Relaxed surfaces of TcMo4GeB2 (I4/mcm)

Miller indices refer to the conventional cell with roughly a = 6.0 Å, c = 11.1 Å. A slab's termination, or an adsorbate's site, needn't be the most stable one. Unless it was free, the lattice is the bulk crystal's, which may come from another functional.

A (001) slab (8 B, 4 Ge, 16 Mo and 4 Tc atoms), relaxed in r2SCAN with the first 16 atoms held:
32
Lattice="6.0482 0 0 0 6.0482 0 0 0 24.4134" pbc="T T F"
Tc 0 0 10.06
B 3.809 0.785 10.06
B 0.785 2.239 10.06
Tc 3.024 3.024 10.06
B 5.263 3.809 10.06
B 2.239 5.263 10.06
Mo 2.07 0.954 11.583
Mo 5.094 2.07 11.583
Mo 0.954 3.978 11.583
Mo 3.978 5.094 11.583
Ge 0 0 12.831
Ge 3.024 3.024 12.831
Mo 3.978 0.954 14.079
Mo 0.954 2.07 14.079
Mo 5.094 3.978 14.079
Mo 2.07 5.094 14.079
Ge 0 0 7.316
Ge 3.024 3.024 7.316
Mo 2.02 1.004 8.617
Mo 5.044 2.02 8.617
Mo 1.004 4.028 8.617
Mo 4.028 5.044 8.617
B 2.228 0.796 15.591
B 5.252 2.228 15.591
B 0.796 3.82 15.591
B 3.82 5.252 15.591
Tc 0 0 15.751
Tc 3.024 3.024 15.751
Mo 3.988 0.964 16.989
Mo 0.964 2.06 16.989
Mo 5.084 3.988 16.989
Mo 2.06 5.084 16.989

A (001) slab (16 B, 8 Ge, 32 Mo and 8 Tc atoms), relaxed in r2SCAN:
64
Lattice="8.5535 0 0 0 8.5535 0 0 0 25.6617" pbc="T T F"
Ge 0 0 7.265
Ge 4.277 0 7.265
Mo 6.415 0.784 8.558
Mo 0.731 2.129 8.646
Mo 3.546 2.129 8.646
Mo 5.008 6.425 8.646
Mo 7.822 6.425 8.646
Mo 2.138 7.769 8.558
Mo 6.415 3.589 8.694
Mo 2.138 4.964 8.694
Tc 0 0 9.96
Tc 4.277 0 9.96
B 2.138 1.038 10.021
Tc 0 4.277 9.967
Tc 4.277 4.277 9.967
B 6.415 7.516 10.021
B 5.33 2.137 10.051
B 7.5 2.137 10.051
B 2.138 3.213 10.092
B 6.415 5.341 10.092
B 1.053 6.416 10.051
B 3.224 6.416 10.051
Mo 6.415 0.779 11.579
Mo 0.781 2.141 11.604
Mo 3.496 2.141 11.604
Mo 6.415 3.501 11.611
Mo 2.138 5.053 11.611
Mo 5.057 6.412 11.604
Mo 7.773 6.412 11.604
Mo 2.138 7.774 11.579
Ge 0 0 12.821
Ge 4.277 0 12.821
Ge 0 4.277 12.841
Ge 4.277 4.277 12.841
Mo 2.138 0.776 14.05
Mo 5.057 2.135 14.058
Mo 7.773 2.135 14.058
Mo 2.138 3.498 14.083
Mo 6.415 5.056 14.083
Mo 0.781 6.418 14.058
Mo 3.496 6.418 14.058
Mo 6.415 7.777 14.05
B 6.415 1.064 15.569
B 1.053 2.139 15.61
B 3.224 2.139 15.61
B 6.415 3.239 15.641
B 2.138 5.314 15.641
B 5.33 6.414 15.61
B 7.5 6.414 15.61
B 2.138 7.489 15.569
Tc 0 0 15.694
Tc 4.277 0 15.694
Tc 0 4.277 15.702
Tc 4.277 4.277 15.702
Mo 2.138 0.688 16.968
Mo 5.008 2.148 17.015
Mo 7.822 2.148 17.015
Mo 0.731 6.405 17.015
Mo 3.546 6.405 17.015
Mo 6.415 7.866 16.968
Mo 2.138 3.492 17.104
Mo 6.415 5.061 17.104
Ge 0 4.277 18.397
Ge 4.277 4.277 18.397

A (112) slab (16 B, 8 Ge, 32 Mo and 8 Tc atoms), relaxed in r2SCAN with the first 23 atoms held:
64
Lattice="6.9994 0 0 0 8.5535 0 0 0 27.3817" pbc="T T F"
Mo 2.699 2.138 11.184
Tc 4.386 0 11.49
Tc 4.386 4.277 11.49
Mo 6.073 6.415 11.795
Mo 1.875 5.066 12.252
B 3.758 6.415 12.304
Mo 1.875 7.765 12.252
Mo 5.109 2.138 13.044
Ge 6.579 0 13.182
B 3.08 1.028 13.182
B 3.08 3.248 13.182
Ge 6.579 4.277 13.182
Mo 1.05 2.138 13.321
Mo 4.285 5.066 14.112
B 2.401 6.415 14.061
Mo 4.285 7.765 14.112
Mo 0.086 6.415 14.57
Tc 1.773 0 14.875
Tc 1.773 4.277 14.875
Mo 3.46 2.138 15.181
Mo 6.261 0.789 15.638
Mo 6.261 3.488 15.638
B 1.145 2.138 15.689
B 0.582 6.415 7.378
Mo 2.574 5.253 7.517
Mo 2.574 7.577 7.517
Mo 5.285 6.415 7.859
Tc 0.025 4.322 8.191
Tc 0.025 8.509 8.191
Mo 1.566 2.138 8.505
B 6.371 2.138 8.466
Mo 4.609 0.773 8.853
Mo 4.609 3.504 8.853
Mo 0.725 6.415 9.702
Ge 2.243 0.032 9.8
Ge 2.243 4.245 9.8
B 5.686 5.319 9.821
B 5.686 7.511 9.821
Mo 3.654 6.415 9.969
Mo 6.908 0.824 10.7
B 4.978 2.138 10.702
Mo 6.908 3.453 10.7
Mo 2.469 6.415 16.449
Ge 3.979 4.313 16.522
Ge 3.979 8.517 16.522
B 0.454 5.309 16.584
B 0.454 7.521 16.584
Mo 5.448 6.415 16.682
B 6.857 2.138 17.336
Mo 1.699 0.748 17.503
Mo 1.699 3.529 17.503
Mo 4.546 2.138 17.722
Tc 6.21 4.361 18.438
Tc 6.21 8.47 18.438
Mo 0.893 6.415 18.571
Mo 3.699 4.939 18.942
Mo 3.699 7.892 18.942
B 5.461 6.415 18.985
Mo 6.944 2.138 19.506
B 4.865 1.249 19.78
Mo 2.801 2.138 19.753
B 4.865 3.027 19.78
Ge 1.351 4.315 20.062
Ge 1.351 8.515 20.062

A (114) slab (20 B, 10 Ge, 40 Mo and 10 Tc atoms), relaxed in r2SCAN with the first 31 atoms held:
80
Lattice="8.5535 0 0 4.2767 10.1913 0 0 0 26.4358" pbc="T T F"
Mo 2.138 2.27 11.083
Mo 6.415 7.515 11.312
B 3.248 4.23 11.626
B 9.582 4.23 11.626
Mo 6.415 0.946 11.94
B 6.415 3.299 12.23
Mo 10.692 6.19 12.17
Mo 5.066 10.005 12.674
Mo 7.765 10.005 12.674
Tc 4.277 2.436 12.789
Tc 8.553 2.436 12.789
Ge 4.277 7.531 12.789
Ge 8.553 7.531 12.789
Mo 5.066 5.058 12.904
Mo 7.765 5.058 12.904
B 2.138 1.572 13.348
Mo 10.692 8.872 13.408
Mo 2.138 3.925 13.638
B 5.305 0.641 13.952
B 7.525 0.641 13.952
Mo 6.415 7.548 14.266
Mo 6.415 2.601 14.495
B 6.415 9.901 14.555
Mo 3.488 6.415 14.999
Mo 9.342 6.415 14.999
Ge 4.277 3.942 15.114
Ge 8.553 3.942 15.114
Tc 4.277 9.037 15.114
Tc 8.553 9.037 15.114
Mo 0.789 1.468 15.229
Mo 3.488 1.468 15.229
Mo 6.415 8.232 7.478
B 2.138 0.297 7.701
Ge 4.337 4.534 7.999
Ge 8.493 4.534 7.999
Mo 3.525 7.121 8.163
Mo 9.306 7.121 8.163
Tc 4.319 9.674 8.241
Tc 8.511 9.674 8.241
B 10.692 8.913 8.319
Mo 0.913 2.103 8.438
Mo 3.364 2.103 8.438
Mo 6.415 5.938 8.808
Mo 6.415 0.796 9.044
B 5.259 7.824 9.353
B 7.572 7.824 9.353
Mo 2.138 4.531 9.55
B 10.692 6.855 9.91
Mo 6.415 9.74 9.904
Mo 5.06 3.453 10.373
Mo 7.77 3.453 10.373
Tc 4.25 5.963 10.377
Tc 8.581 5.963 10.377
Ge 4.293 0.959 10.485
Ge 8.538 0.959 10.485
Mo 9.396 8.687 10.598
Mo 11.987 8.687 10.598
B 6.415 5.193 10.975
Mo 6.415 5.291 15.638
B 10.692 8.172 15.694
Mo 6.415 0.34 16.016
B 5.282 7.231 16.246
B 7.548 7.231 16.246
Mo 2.138 4.035 16.416
B 10.692 6.365 16.741
Mo 6.415 9.197 16.761
Mo 4.974 2.829 17.261
Mo 7.856 2.829 17.261
Mo 3.543 8.004 17.459
Mo 9.287 8.004 17.459
Ge 4.292 0.298 17.639
Ge 8.538 0.298 17.639
Tc 4.363 5.387 17.562
Tc 8.467 5.387 17.562
Mo 2.138 1.825 17.724
B 6.415 4.501 17.887
Mo 6.415 6.795 18.112
B 3.031 3.755 18.481
B 9.799 3.755 18.481
Mo 10.692 5.777 18.774

A (213) slab (20 B, 10 Ge, 40 Mo and 10 Tc atoms), relaxed in r2SCAN with the first 27 atoms held:
80
Lattice="6.9994 0 0 2.6131 13.2694 0 0 0 24.9461" pbc="T T F"
Tc 6.999 12.406 10.563
Mo 6.898 2.703 10.716
Mo 3.663 5.736 10.697
Mo 2.699 1.282 10.814
B 5.693 6.844 10.847
B 6.371 10.13 10.805
Ge 2.193 7.838 11.109
Mo 4.488 11.448 11.1
Tc 4.386 3.271 11.655
Mo 6.898 8.364 12.21
Ge 9.193 11.974 12.2
Mo 6.073 5.261 12.496
B 5.015 9.682 12.504
B 5.693 12.968 12.463
Mo 5.109 0.807 12.612
Mo 1.875 3.84 12.593
Tc 4.386 7.407 12.746
Mo 1.05 0.737 12.879
Mo 6.898 10.974 12.898
B 3.08 1.845 13.029
B 3.758 5.131 12.987
Mo 2.699 9.552 12.996
Ge 6.579 2.84 13.291
Mo 1.875 6.449 13.282
Tc 4.386 11.542 13.837
Mo 4.285 3.365 14.392
Ge 6.579 6.975 14.383
Tc 6.931 0.03 7.552
Ge 4.83 8.661 7.713
B 6.286 2.133 8.06
Mo 2.584 5.246 8.12
B 7.64 6.385 8.222
B 8.284 9.814 8.221
Mo 1.476 1.969 8.326
Mo 4.641 0.549 8.352
Mo 3.323 10.709 8.43
B 8.24 11.621 8.441
Tc 7.022 4.211 8.477
Ge 4.89 12.809 8.536
Mo 2.503 7.759 8.606
Mo 5.306 6.272 8.667
Mo 6.236 10.658 8.688
Mo 4.569 3.249 8.925
Tc 7.007 8.271 9.308
Mo 6.964 0.082 10.027
Ge 2.229 3.684 10.033
B 5.69 4.699 10.308
B 5.007 1.395 10.363
Mo 4.51 8.813 10.398
Mo 8.689 10.27 10.391
Mo 7.72 5.789 10.489
B 2.453 4.687 14.623
B 3.072 7.979 14.667
Mo 8.834 12.077 14.718
Mo 3.478 0.306 14.767
Mo 5.136 9.067 14.764
Tc 1.772 2.346 14.887
Mo 7.138 4.56 15.041
Mo 8.052 9.034 15.011
Mo 4.284 6.024 15.111
B 1.056 0.128 15.179
B 3.091 10.103 15.171
Ge 6.532 11.108 15.441
Mo 6.173 1.568 15.666
Tc 1.775 6.579 16.177
Mo 4.202 11.553 16.524
Mo 2.554 4.173 16.762
Mo 3.485 8.566 16.842
B 9.488 12.94 16.783
B 7.532 3.153 16.868
Mo 6.292 7.073 16.89
Mo 5.445 4.244 16.957
Tc 8.755 10.668 16.972
Mo 7.215 12.906 17.017
Mo 1.653 1.107 17.057
Ge 4.023 2.099 17.08
B 7.513 4.963 17.222
B 8.157 8.481 17.274
Mo 6.154 9.542 17.348
Ge 3.912 6.195 17.789

A (213) slab (40 B, 20 Ge, 80 Mo and 20 Tc atoms), relaxed in r2SCAN:
160
Lattice="13.5242 0 0 -2.7048 13.735 0 0 0 25.4916" pbc="T T F"
Ge 10.647 11.333 7.381
Tc 13.422 0.095 7.55
Ge 8.023 3.804 7.7
Ge 6.729 10.689 7.73
Mo 4.363 5.369 8.14
B 4.985 7.539 8.244
Mo 2.993 12.188 8.177
B 6.365 0.612 8.252
B 9.913 0.648 8.278
B 1.835 0.999 8.253
B 8.563 7.575 8.3
Mo -0.704 12.476 8.334
Mo 0.05 2.53 8.384
Ge 12.062 4.653 8.408
Mo -1.421 9.515 8.414
Mo 8.498 12.535 8.42
Tc 4.099 0.786 8.502
Mo 9.676 5.671 8.534
Mo 0.801 5.8 8.478
Tc 2.735 7.708 8.536
B 11.671 1.067 8.572
Mo 6.698 5.975 8.63
Mo 5.457 12.827 8.616
Mo 10.276 2.846 8.736
Mo 5.799 2.864 8.679
B 10.337 7.926 8.655
B 0.338 8.017 8.725
Mo 4.465 9.809 8.656
Mo 9.038 9.782 8.722
Mo 2.679 2.975 8.953
Mo 1.4 9.934 8.968
Tc 8.1 1.611 9.292
Tc 6.774 8.519 9.286
Mo 12.154 6.912 9.767
Mo 0.041 0.057 10.008
Ge 2.717 5.4 10.003
Ge 1.28 12.316 9.966
B 4.311 2.214 10.331
B -0.335 9.02 10.296
B 3.041 9.119 10.348
B 0.969 2.264 10.374
Mo 8.166 4.206 10.361
Mo 6.768 11.06 10.376
Mo 5.787 0.44 10.52
Mo 10.405 0.38 10.452
Mo 4.449 7.303 10.503
Mo 8.999 7.274 10.472
Tc 12.221 2.439 10.615
Tc 10.846 9.253 10.623
Mo 2.558 0.599 10.689
Mo 4.986 4.418 10.746
Mo 0.355 4.552 10.726
Mo -1.017 11.328 10.662
B 6.471 2.628 10.831
Mo 1.334 7.501 10.794
B 5.035 9.513 10.818
Mo 3.587 11.346 10.752
B 9.837 2.657 10.908
B 8.453 9.54 10.88
Mo 10.86 4.72 11.033
Mo 9.476 11.6 11.005
Ge 6.731 6.225 11.169
Ge 5.395 13.117 11.154
Tc 2.646 3.265 11.632
Tc 1.3 10.14 11.611
Mo 8.158 1.718 12.09
Mo 6.776 8.592 12.069
Ge 10.88 7.045 12.151
Ge 12.185 0.146 12.254
B 9.186 3.776 12.41
B 7.798 10.656 12.421
Mo 4.95 1.996 12.52
B 12.511 3.79 12.52
B 11.161 10.668 12.478
Mo 1.364 12.63 12.541
Mo 0.432 1.994 12.593
Mo 2.752 5.745 12.563
Mo -0.9 8.882 12.625
Mo 3.554 8.862 12.558
Tc 6.793 3.988 12.748
Tc 5.379 10.87 12.743
Mo -0.453 5.976 12.867
Mo 8.618 5.995 12.933
Mo 9.419 9.112 12.928
Mo -1.784 12.863 12.899
Mo 10.808 2.227 12.95
B 1.011 4.189 13.013
B -0.339 11.068 12.972
Mo 7.222 12.862 12.971
B 4.373 4.202 13.071
B 2.985 11.082 13.081
Ge 2.691 0.977 13.237
Ge 1.292 7.812 13.341
Mo 5.396 6.266 13.423
Mo 4.014 13.14 13.401
Tc 10.872 4.718 13.88
Tc 9.526 11.592 13.859
Ge 6.777 1.741 14.338
Ge 5.44 8.632 14.323
Mo 2.696 3.257 14.487
Mo 1.312 10.138 14.459
B 3.719 5.318 14.612
B 2.335 12.2 14.583
Mo 8.585 3.512 14.739
B 7.137 5.344 14.674
Mo 10.838 7.357 14.698
Mo 7.186 10.439 14.746
B 5.701 12.229 14.661
Mo 12.319 0.524 14.803
Mo -0.336 3.529 14.829
Mo -1.707 10.306 14.766
Tc 1.326 5.605 14.868
Tc -0.049 12.418 14.877
Mo 4.472 0.743 15.039
Mo 9.09 0.682 14.972
Mo 3.173 7.584 15.02
Mo 7.723 7.555 14.988
Mo 5.403 3.798 15.115
B 9.131 5.738 15.143
Mo 4.006 10.651 15.131
B -2.322 12.594 15.118
B -1.017 5.838 15.195
B 7.86 12.643 15.16
Mo 1.311 1.066 15.484
Ge 10.892 2.541 15.526
Ge 9.454 9.458 15.488
Mo 0.018 7.945 15.725
Tc 5.398 6.338 16.205
Tc 4.072 13.246 16.2
Mo 10.772 4.924 16.524
Mo 9.493 11.883 16.538
Mo 7.707 5.048 16.836
Mo 3.134 5.075 16.769
B 11.834 6.84 16.767
B 1.835 6.932 16.837
Mo 1.896 12.012 16.756
Mo 6.372 11.993 16.812
B 3.205 0.056 16.92
Mo 6.715 2.03 16.876
Mo 5.474 8.882 16.861
Tc 10.777 0.337 16.99
Tc 9.436 7.149 16.956
Mo 11.371 9.057 17.014
Mo 2.496 9.186 16.957
Mo 3.673 2.323 17.071
Mo 0.069 5.342 17.077
Ge 0.109 10.204 17.084
Mo -1.403 12.327 17.108
B 13.042 0.124 17.238
B 4.964 0.474 17.214
B 8.511 0.511 17.24
Mo 12.876 2.382 17.157
B 3.609 7.282 17.192
B 7.187 7.318 17.247
Mo 9.178 2.669 17.314
Mo 7.808 9.489 17.352
Ge 5.443 4.168 17.761
Ge 4.149 11.054 17.791
Tc 1.455 1.028 17.942
Ge 1.525 3.524 18.111
